Relaxed surfaces of Ti18N13O17 (Amm2)

Miller indices refer to the conventional cell with roughly a = 9.9 Å, b = 11.4 Å, c = 9.8 Å. A slab's termination, or an adsorbate's site, needn't be the most stable one. Unless it was free, the lattice is the bulk crystal's, which may come from another functional.

A (031) slab (39 N, 51 O and 54 Ti atoms), relaxed in r2SCAN with the first 72 atoms held:
144
Lattice="9.8214 0 0 0 15.6929 0 0 0 24.0231" pbc="T T F"
N 3.208 1.619 6.124
N 6.613 1.619 6.124
N 3.218 6.851 6.147
N 6.603 6.851 6.147
N 3.212 12.093 6.123
N 6.61 12.093 6.123
O 0 1.014 6.416
N 0 6.231 6.405
O 0 11.422 6.383
Ti 4.911 0.802 6.627
Ti 4.911 6.03 6.643
Ti 4.911 11.273 6.623
Ti 1.886 0.346 6.797
Ti 7.935 0.346 6.797
Ti 1.838 5.582 6.791
Ti 7.984 5.582 6.791
Ti 1.856 10.822 6.772
Ti 7.965 10.822 6.772
O 3.633 4.526 6.982
O 6.189 4.526 6.982
O 3.625 9.78 6.988
O 6.197 9.78 6.988
O 3.624 15.014 7.019
O 6.198 15.014 7.019
O 1.292 3.712 7.293
O 8.529 3.712 7.293
O 1.304 8.963 7.254
O 8.517 8.963 7.254
O 1.3 14.178 7.262
O 8.522 14.178 7.262
Ti 3.013 2.908 7.631
Ti 6.809 2.908 7.631
Ti 3 8.156 7.642
Ti 6.821 8.156 7.642
Ti 3.002 13.363 7.641
Ti 6.82 13.363 7.641
Ti 0 7.585 7.813
Ti 0 2.351 7.874
Ti 0 12.837 7.936
O 4.911 1.911 8.103
O 4.911 7.143 8.116
O 4.911 12.373 8.107
N 1.729 1.341 8.309
N 8.092 1.341 8.309
N 1.722 6.59 8.314
N 8.1 6.59 8.314
N 1.735 11.804 8.295
N 8.087 11.804 8.295
N 3.218 3.152 9.658
N 6.604 3.152 9.658
N 3.218 8.385 9.663
N 6.604 8.385 9.663
N 3.211 13.608 9.663
N 6.611 13.608 9.663
O 0 2.546 9.876
O 0 7.793 9.916
N 0 13.032 9.89
Ti 4.911 2.162 10.047
Ti 4.911 7.394 10.052
Ti 4.911 12.612 10.054
Ti 1.919 1.646 10.244
Ti 7.902 1.646 10.244
Ti 1.869 12.132 10.243
Ti 7.952 12.132 10.243
Ti 1.919 6.882 10.258
Ti 7.902 6.882 10.258
O 3.618 0.765 10.592
O 6.203 0.765 10.592
O 3.618 6 10.602
O 6.203 6 10.602
O 3.621 11.224 10.599
O 6.201 11.224 10.599
O 1.296 5.167 10.869
O 8.525 5.167 10.869
O 1.29 10.393 10.874
O 8.531 10.393 10.874
O 1.299 15.636 10.883
O 8.523 15.636 10.883
Ti 2.971 4.27 11.216
Ti 6.85 4.27 11.216
Ti 2.975 9.529 11.218
Ti 6.846 9.529 11.218
Ti 2.972 14.727 11.226
Ti 6.85 14.727 11.226
Ti 0 8.978 11.414
Ti 0 14.205 11.384
Ti 0 3.782 11.483
O 4.911 3.319 11.671
O 4.911 8.567 11.668
O 4.911 13.788 11.673
N 1.723 2.801 11.849
N 8.098 2.801 11.849
N 1.71 8.031 11.862
N 8.112 8.031 11.862
N 1.726 13.271 11.873
N 8.096 13.271 11.873
N 3.194 4.613 13.178
N 6.628 4.613 13.178
N 3.187 9.852 13.182
N 6.634 9.852 13.182
N 3.197 15.083 13.194
N 6.625 15.083 13.194
N 0 4.025 13.41
O 0 9.27 13.386
O 0 14.485 13.418
Ti 4.911 3.578 13.658
Ti 4.911 8.85 13.654
Ti 4.911 14.071 13.67
Ti 1.857 3.078 13.857
Ti 7.964 3.078 13.857
Ti 1.904 8.298 13.875
Ti 7.917 8.298 13.875
Ti 1.905 13.545 13.881
Ti 7.916 13.545 13.881
O 3.62 2.255 14.275
O 6.201 2.255 14.275
O 3.624 7.495 14.26
O 6.197 7.495 14.26
O 3.614 12.726 14.281
O 6.207 12.726 14.281
O 1.294 1.409 14.481
O 8.528 1.409 14.481
O 1.303 6.646 14.473
O 8.518 6.646 14.473
O 1.29 11.877 14.473
O 8.532 11.877 14.473
Ti 3.035 0.4 14.699
Ti 6.787 0.4 14.699
Ti 3.048 5.624 14.678
Ti 6.774 5.624 14.678
Ti 3.019 10.852 14.694
Ti 6.802 10.852 14.694
Ti 0 10.395 14.85
Ti 0 5.151 14.87
Ti 0 15.62 14.863
O 4.911 4.958 15.089
O 4.911 10.19 15.087
O 4.911 15.418 15.106
N 1.726 4.356 15.374
N 8.095 4.356 15.374
N 1.7 9.581 15.37
N 8.121 9.581 15.37
N 1.708 14.818 15.382
N 8.114 14.818 15.382

A (031) slab (39 N, 51 O and 54 Ti atoms), relaxed in r2SCAN with the first 72 atoms held:
144
Lattice="9.8214 0 0 0 15.6929 0 0 0 24.0231" pbc="T T F"
N 1.728 4.331 6.129
N 8.093 4.331 6.129
N 1.702 9.556 6.141
N 8.119 9.556 6.141
N 1.709 14.792 6.133
N 8.113 14.792 6.133
O 4.911 4.92 6.413
O 4.911 10.155 6.416
O 4.911 15.382 6.404
Ti 0 5.13 6.633
Ti 0 10.375 6.648
Ti 0 15.599 6.647
Ti 3.026 0.375 6.805
Ti 6.796 0.375 6.805
Ti 3.038 5.595 6.813
Ti 6.784 5.595 6.813
Ti 3.013 10.827 6.807
Ti 6.809 10.827 6.807
O 1.295 1.386 7.038
O 8.527 1.386 7.038
O 1.304 6.623 7.043
O 8.517 6.623 7.043
O 1.29 11.853 7.042
O 8.531 11.853 7.042
O 3.621 2.229 7.246
O 6.201 2.229 7.246
O 3.615 12.701 7.243
O 6.207 12.701 7.243
O 3.625 7.47 7.257
O 6.197 7.47 7.257
Ti 1.91 8.273 7.647
Ti 7.911 8.273 7.647
Ti 1.904 13.522 7.644
Ti 7.917 13.522 7.644
Ti 1.854 3.061 7.663
Ti 7.967 3.061 7.663
Ti 4.911 3.552 7.847
Ti 4.911 14.048 7.84
Ti 4.911 8.827 7.851
N 0 3.998 8.088
O 0 9.243 8.112
O 0 14.46 8.091
N 3.196 4.592 8.321
N 6.625 4.592 8.321
N 3.196 9.832 8.322
N 6.626 9.832 8.322
N 3.201 15.063 8.315
N 6.62 15.063 8.315
N 1.722 2.796 9.685
N 8.1 2.796 9.685
N 1.716 8.03 9.671
N 8.105 8.03 9.671
N 1.722 13.269 9.658
N 8.1 13.269 9.658
O 4.911 3.335 9.881
O 4.911 8.569 9.882
O 4.911 13.797 9.881
Ti 0 3.794 10
Ti 0 9.001 10.052
Ti 0 14.215 10.106
Ti 2.986 4.292 10.256
Ti 6.836 4.292 10.256
Ti 2.993 9.547 10.266
Ti 6.828 9.547 10.266
Ti 2.986 14.753 10.257
Ti 6.836 14.753 10.257
O 1.302 5.181 10.603
O 8.52 5.181 10.603
O 1.294 10.405 10.603
O 8.528 10.405 10.603
O 1.302 15.641 10.607
O 8.52 15.641 10.607
O 3.623 0.775 10.892
O 6.199 0.775 10.892
O 3.622 6.011 10.884
O 6.2 6.011 10.884
O 3.623 11.23 10.894
O 6.199 11.23 10.894
Ti 1.937 1.665 11.239
Ti 7.884 1.665 11.239
Ti 1.933 6.901 11.223
Ti 7.889 6.901 11.223
Ti 1.884 12.156 11.24
Ti 7.938 12.156 11.24
Ti 4.911 2.185 11.429
Ti 4.911 7.414 11.422
Ti 4.911 12.635 11.418
O 0 7.818 11.639
O 0 2.546 11.678
N 0 13.053 11.669
N 3.216 3.148 11.873
N 6.605 3.148 11.873
N 3.209 8.38 11.876
N 6.612 8.38 11.876
N 3.207 13.607 11.868
N 6.615 13.607 11.868
N 1.737 1.32 13.198
N 8.084 1.32 13.198
N 1.724 6.57 13.19
N 8.098 6.57 13.19
N 1.74 11.785 13.213
N 8.082 11.785 13.213
O 4.911 1.889 13.398
O 4.911 7.123 13.383
O 4.911 12.356 13.394
Ti 0 2.33 13.638
Ti 0 12.818 13.589
Ti 0 7.573 13.691
Ti 3.014 2.884 13.892
Ti 6.808 2.884 13.892
Ti 3.001 8.137 13.88
Ti 6.821 8.137 13.88
Ti 3.004 13.342 13.883
Ti 6.818 13.342 13.883
O 1.293 3.687 14.231
O 8.528 3.687 14.231
O 1.303 8.942 14.269
O 8.519 8.942 14.269
O 1.301 14.155 14.269
O 8.521 14.155 14.269
O 3.634 4.504 14.532
O 6.187 4.504 14.532
O 3.625 9.759 14.529
O 6.196 9.759 14.529
O 3.624 14.993 14.497
O 6.197 14.993 14.497
Ti 1.879 0.323 14.706
Ti 7.942 0.323 14.706
Ti 1.836 5.56 14.709
Ti 7.985 5.56 14.709
Ti 1.851 10.8 14.731
Ti 7.971 10.8 14.731
Ti 4.911 0.785 14.874
Ti 4.911 6.009 14.852
Ti 4.911 11.257 14.875
O 0 0.981 15.095
N 0 6.201 15.097
O 0 11.394 15.131
N 3.211 1.597 15.389
N 6.61 1.597 15.389
N 3.219 6.825 15.362
N 6.603 6.825 15.362
N 3.215 12.071 15.388
N 6.606 12.071 15.388

A (031) slab with F added as an adsorbate (1 F, 39 N, 51 O and 54 Ti atoms), relaxed in r2SCAN with the first 72 atoms held:
145
Lattice="9.8214 0 0 0 15.6929 0 0 0 24.0231" pbc="T T F"
N 1.728 4.331 6.129
N 8.093 4.331 6.129
N 1.702 9.556 6.141
N 8.119 9.556 6.141
N 1.709 14.792 6.133
N 8.113 14.792 6.133
O 4.911 4.92 6.413
O 4.911 10.155 6.416
O 4.911 15.382 6.404
Ti 0 5.13 6.633
Ti 0 10.375 6.648
Ti 0 15.599 6.647
Ti 3.026 0.375 6.805
Ti 6.796 0.375 6.805
Ti 3.038 5.595 6.813
Ti 6.784 5.595 6.813
Ti 3.013 10.827 6.807
Ti 6.809 10.827 6.807
O 1.295 1.386 7.038
O 8.527 1.386 7.038
O 1.304 6.623 7.043
O 8.517 6.623 7.043
O 1.29 11.853 7.042
O 8.531 11.853 7.042
O 3.621 2.229 7.246
O 6.201 2.229 7.246
O 3.615 12.701 7.243
O 6.207 12.701 7.243
O 3.625 7.47 7.257
O 6.197 7.47 7.257
Ti 1.91 8.273 7.647
Ti 7.911 8.273 7.647
Ti 1.904 13.522 7.644
Ti 7.917 13.522 7.644
Ti 1.854 3.061 7.663
Ti 7.967 3.061 7.663
Ti 4.911 3.552 7.847
Ti 4.911 14.048 7.84
Ti 4.911 8.827 7.851
N 0 3.998 8.088
O 0 9.243 8.112
O 0 14.46 8.091
N 3.196 4.592 8.321
N 6.625 4.592 8.321
N 3.196 9.832 8.322
N 6.626 9.832 8.322
N 3.201 15.063 8.315
N 6.62 15.063 8.315
N 1.722 2.796 9.685
N 8.1 2.796 9.685
N 1.716 8.03 9.671
N 8.105 8.03 9.671
N 1.722 13.269 9.658
N 8.1 13.269 9.658
O 4.911 3.335 9.881
O 4.911 8.569 9.882
O 4.911 13.797 9.881
Ti 0 3.794 10
Ti 0 9.001 10.052
Ti 0 14.215 10.106
Ti 2.986 4.292 10.256
Ti 6.836 4.292 10.256
Ti 2.993 9.547 10.266
Ti 6.828 9.547 10.266
Ti 2.986 14.753 10.257
Ti 6.836 14.753 10.257
O 1.302 5.181 10.603
O 8.52 5.181 10.603
O 1.294 10.405 10.603
O 8.528 10.405 10.603
O 1.302 15.641 10.607
O 8.52 15.641 10.607
O 3.625 0.774 10.889
O 6.199 0.776 10.895
O 3.624 6.009 10.887
O 6.207 6.015 10.878
O 3.622 11.231 10.893
O 6.198 11.229 10.893
Ti 1.939 1.665 11.232
Ti 7.884 1.667 11.242
Ti 1.922 6.904 11.229
Ti 7.903 6.891 11.225
Ti 1.881 12.155 11.24
Ti 7.938 12.157 11.24
Ti 4.913 2.187 11.429
Ti 4.892 7.406 11.421
Ti 4.909 12.635 11.417
O 0 7.805 11.627
O 0.002 2.538 11.675
N 9.819 13.051 11.67
N 3.214 3.143 11.869
N 6.604 3.153 11.875
N 3.216 8.375 11.872
N 6.614 8.389 11.874
N 3.206 13.607 11.869
N 6.614 13.606 11.868
N 1.742 1.312 13.197
N 8.078 1.334 13.203
N 1.727 6.573 13.189
N 8.089 6.569 13.2
N 1.739 11.783 13.21
N 8.076 11.782 13.213
O 4.915 1.899 13.402
O 4.944 7.099 13.396
O 4.908 12.352 13.391
Ti 0.006 2.306 13.633
Ti 9.818 12.813 13.594
Ti 0.008 7.544 13.712
Ti 6.831 8.154 13.802
Ti 2.997 2.849 13.883
Ti 6.791 2.904 13.901
Ti 2.995 8.117 13.886
Ti 3.003 13.335 13.883
Ti 6.821 13.334 13.884
O 1.3 3.676 14.232
O 8.551 3.68 14.228
O 8.51 8.938 14.238
O 1.306 8.929 14.281
O 1.302 14.145 14.277
O 8.516 14.154 14.269
O 3.644 4.501 14.499
O 6.246 4.564 14.536
O 6.188 9.732 14.522
O 3.622 9.765 14.489
O 3.626 14.987 14.498
O 6.197 14.997 14.494
Ti 1.886 0.311 14.711
Ti 7.928 0.329 14.706
Ti 8.098 5.513 14.692
Ti 1.834 5.553 14.698
Ti 1.857 10.788 14.724
Ti 7.967 10.789 14.73
Ti 4.916 0.783 14.874
Ti 4.795 5.979 14.857
Ti 4.903 11.244 14.863
O 0.001 0.97 15.087
N 0.017 6.217 15.125
O 9.816 11.385 15.121
N 3.206 1.59 15.386
N 6.605 1.61 15.391
N 3.214 6.832 15.384
N 3.217 12.061 15.388
N 6.605 12.056 15.382
N 6.624 6.803 15.506
F 6.831 7.685 16.601

A (031) slab with F added as an adsorbate (1 F, 39 N, 51 O and 54 Ti atoms), relaxed in r2SCAN with the first 72 atoms held:
145
Lattice="9.8214 0 0 0 15.6929 0 0 0 24.0231" pbc="T T F"
N 3.208 1.619 6.124
N 6.613 1.619 6.124
N 3.218 6.851 6.147
N 6.603 6.851 6.147
N 3.212 12.093 6.123
N 6.61 12.093 6.123
O 0 1.014 6.416
N 0 6.231 6.405
O 0 11.422 6.383
Ti 4.911 0.802 6.627
Ti 4.911 6.03 6.643
Ti 4.911 11.273 6.623
Ti 1.886 0.346 6.797
Ti 7.935 0.346 6.797
Ti 1.838 5.582 6.791
Ti 7.984 5.582 6.791
Ti 1.856 10.822 6.772
Ti 7.965 10.822 6.772
O 3.633 4.526 6.982
O 6.189 4.526 6.982
O 3.625 9.78 6.988
O 6.197 9.78 6.988
O 3.624 15.014 7.019
O 6.198 15.014 7.019
O 1.292 3.712 7.293
O 8.529 3.712 7.293
O 1.304 8.963 7.254
O 8.517 8.963 7.254
O 1.3 14.178 7.262
O 8.522 14.178 7.262
Ti 3.013 2.908 7.631
Ti 6.809 2.908 7.631
Ti 3 8.156 7.642
Ti 6.821 8.156 7.642
Ti 3.002 13.363 7.641
Ti 6.82 13.363 7.641
Ti 0 7.585 7.813
Ti 0 2.351 7.874
Ti 0 12.837 7.936
O 4.911 1.911 8.103
O 4.911 7.143 8.116
O 4.911 12.373 8.107
N 1.729 1.341 8.309
N 8.092 1.341 8.309
N 1.722 6.59 8.314
N 8.1 6.59 8.314
N 1.735 11.804 8.295
N 8.087 11.804 8.295
N 3.218 3.152 9.658
N 6.604 3.152 9.658
N 3.218 8.385 9.663
N 6.604 8.385 9.663
N 3.211 13.608 9.663
N 6.611 13.608 9.663
O 0 2.546 9.876
O 0 7.793 9.916
N 0 13.032 9.89
Ti 4.911 2.162 10.047
Ti 4.911 7.394 10.052
Ti 4.911 12.612 10.054
Ti 1.919 1.646 10.244
Ti 7.902 1.646 10.244
Ti 1.869 12.132 10.243
Ti 7.952 12.132 10.243
Ti 1.919 6.882 10.258
Ti 7.902 6.882 10.258
O 3.618 0.765 10.592
O 6.203 0.765 10.592
O 3.618 6 10.602
O 6.203 6 10.602
O 3.621 11.224 10.599
O 6.201 11.224 10.599
O 1.297 5.162 10.871
O 8.526 5.165 10.871
O 1.3 10.404 10.909
O 8.532 10.393 10.859
O 1.297 15.636 10.879
O 8.522 15.636 10.883
Ti 2.974 4.275 11.217
Ti 6.85 4.273 11.215
Ti 6.845 9.533 11.217
Ti 2.968 14.731 11.221
Ti 6.848 14.729 11.225
Ti 3.007 9.534 11.296
Ti 0.018 8.99 11.411
Ti 9.817 14.205 11.384
Ti 0.001 3.78 11.484
O 4.912 3.314 11.669
O 4.909 8.574 11.656
O 4.913 13.799 11.662
N 1.725 2.795 11.852
N 8.099 2.798 11.851
N 1.713 8.028 11.861
N 8.115 8.025 11.857
N 1.719 13.272 11.873
N 8.095 13.268 11.873
N 3.199 4.603 13.179
N 6.625 4.604 13.176
N 3.198 9.82 13.249
N 6.642 9.849 13.164
N 3.193 15.079 13.187
N 6.624 15.077 13.19
N 0.004 4.013 13.41
O 9.813 9.28 13.363
O 9.817 14.473 13.416
Ti 4.912 3.572 13.654
Ti 4.871 8.871 13.676
Ti 4.902 14.048 13.651
Ti 1.864 3.056 13.856
Ti 7.965 3.056 13.86
Ti 1.932 8.311 13.87
Ti 7.913 8.261 13.853
Ti 1.915 13.512 13.865
Ti 7.919 13.518 13.878
O 6.21 7.458 14.221
O 3.613 12.683 14.162
O 3.623 2.238 14.268
O 6.202 2.24 14.27
O 3.634 7.481 14.309
O 6.201 12.707 14.252
O 1.317 6.615 14.434
O 1.295 1.395 14.492
O 8.528 1.396 14.494
O 8.533 6.638 14.494
O 8.534 11.878 14.492
O 1.299 11.878 14.571
Ti 3.042 0.383 14.7
Ti 6.774 0.384 14.699
Ti 3.043 5.625 14.676
Ti 6.754 5.625 14.672
Ti 6.769 10.837 14.688
Ti 9.802 10.371 14.847
Ti 0.015 5.139 14.87
Ti 0.002 15.597 14.866
Ti 2.975 10.926 14.997
O 4.919 4.944 15.089
O 5 10.144 15.095
O 4.908 15.4 15.1
N 1.729 4.34 15.374
N 8.101 4.346 15.361
N 1.628 9.527 15.374
N 8.116 9.557 15.35
N 1.711 14.8 15.37
N 8.113 14.804 15.378
F 3.287 11.425 16.685
